Relaxed point defects in Zn2SnSiN4 (Pmn21)

Each is one defect in a periodic cell, named by the atoms that it adds and removes. Nearby atoms may have rearranged, and its site needn't be the most stable one. Unless it was free, the lattice is the bulk crystal's, which may come from another functional.

N in place of one Zn atom (N33Si8Sn8Zn15, charge -5), loosely relaxed in r2SCAN:
64
Lattice="6.3482 5.6235 -5.2562 6.3482 -5.6235 -5.2562 -6.3482 5.6235 -5.2562" pbc="T T T"
N 6.323 4.573 -14.023
Zn 7.931 3.739 -13.167
Zn 4.74 3.739 -13.078
Si 3.192 6.62 -13.094
N 9.486 1.068 -11.389
N 3.193 6.635 -11.358
N 1.109 9.281 -11.267
N 1.441 3.924 -11.171
N 6.313 0.756 -11.05
N 7.67 3.781 -11.112
N 4.895 3.809 -11.047
N 3.002 0.968 -10.576
Zn 7.892 1.922 -10.486
Si 0.039 4.638 -10.521
Sn 3.145 4.743 -10.494
Si 6.322 4.679 -10.497
Zn 1.579 7.531 -10.512
Zn 4.676 1.867 -10.394
N 6.339 -0.935 -8.785
N 0.027 4.66 -8.777
N 6.352 4.711 -8.76
N -1.763 1.828 -8.463
N 8.115 1.799 -8.464
N 1.778 7.428 -8.475
N 9.545 -0.658 -8.402
N 3.193 4.97 -8.426
N -1.738 7.429 -8.396
N 4.621 1.863 -8.338
N 1.744 1.88 -8.189
Sn 0.036 0.874 -8.005
Zn 4.794 -1.902 -7.91
Zn 7.945 -1.872 -7.882
Zn -1.636 3.802 -7.946
Zn 1.597 3.781 -7.883
Zn 7.996 3.811 -7.929
Sn 0.021 6.485 -7.852
Si 3.237 6.632 -7.872
N 3.188 -0.669 -7.773
Sn 6.352 0.894 -7.825
Zn 4.798 3.808 -7.838
Si 3.166 1.077 -7.692
N -3.696 6.058 -6.618
N 3.193 1.212 -5.954
N -1.266 3.793 -5.983
N 5.014 -1.844 -5.853
N -0.039 0.667 -5.899
N 6.318 0.697 -5.771
N 4.787 3.802 -5.797
N 1.44 3.946 -5.848
N 6.146 -5.01 -5.709
Sn 3.176 -0.832 -5.593
Zn 1.466 1.97 -5.369
Si 6.248 4.595 -5.277
Si -0.009 4.702 -5.282
Zn 4.774 -3.7 -5.242
Zn -1.528 1.923 -5.237
Zn 4.812 1.925 -5.179
Sn 3.151 4.842 -5.22
Sn -3.238 4.516 -5.102
N 3.192 -0.737 -3.539
N 1.768 1.912 -3.401
N -1.638 1.779 -3.169
Si 3.129 0.892 -2.89
Sn 0.24 0.871 -2.412

N in place of one Zn atom (N33Si8Sn8Zn15, charge -4, atomic moments summing to 0.7 μB), loosely relaxed in r2SCAN:
64
Lattice="6.3482 5.6235 -5.2562 6.3482 -5.6235 -5.2562 -6.3482 5.6235 -5.2562" pbc="T T T"
N 6.334 4.607 -14.047
Zn 7.917 3.745 -13.151
Zn 4.747 3.758 -13.108
Si 3.19 6.615 -13.109
N 9.492 1.064 -11.392
N 3.181 6.641 -11.372
N 1.142 9.298 -11.276
N 1.441 3.914 -11.152
N 4.896 3.838 -11.071
N 7.682 3.792 -11.1
N 6.312 0.752 -11.044
N 3.207 0.885 -10.579
Zn 7.901 1.92 -10.492
Si 0.034 4.631 -10.509
Si 6.326 4.69 -10.511
Sn 3.139 4.762 -10.497
Zn 1.551 7.517 -10.515
Zn 4.781 1.956 -10.358
N 6.335 -0.949 -8.779
N 0.017 4.652 -8.765
N 6.332 4.7 -8.776
N -1.753 1.816 -8.472
N 8.114 1.801 -8.472
N 1.733 7.429 -8.469
N 9.53 -0.667 -8.413
N 3.181 4.971 -8.429
N -1.755 7.445 -8.407
N 1.776 1.871 -8.281
N 4.639 1.861 -8.32
Sn 0.054 0.89 -7.993
Zn 4.79 -1.892 -7.889
Zn 7.939 -1.878 -7.862
Zn -1.642 3.792 -7.946
Zn 1.593 3.765 -7.885
Zn 7.98 3.805 -7.945
Si 3.187 6.632 -7.875
N 3.193 -0.661 -7.764
Sn 6.366 0.88 -7.819
Zn 4.78 3.805 -7.833
Sn -0.01 6.48 -7.85
Si 3.174 1.081 -7.689
N -3.54 6.066 -6.541
N -1.296 3.799 -5.974
N -0.025 0.686 -5.893
N 3.171 1.225 -5.947
N 6.207 -4.995 -5.786
N 5.002 -1.85 -5.838
N 6.306 0.691 -5.767
N 4.801 3.821 -5.802
N 1.428 3.927 -5.842
Sn 3.179 -0.821 -5.574
Zn -1.543 1.918 -5.273
Zn 1.468 1.974 -5.317
Si 6.268 4.619 -5.303
Si -0.021 4.694 -5.276
Zn 4.803 -3.722 -5.246
Zn 4.806 1.938 -5.188
Sn 3.142 4.837 -5.228
Sn -3.259 4.392 -5.037
N 3.178 -0.72 -3.503
N 1.717 1.862 -3.318
N -1.712 1.806 -3.208
Si 3.126 0.906 -2.869
Sn 0.069 0.887 -2.516
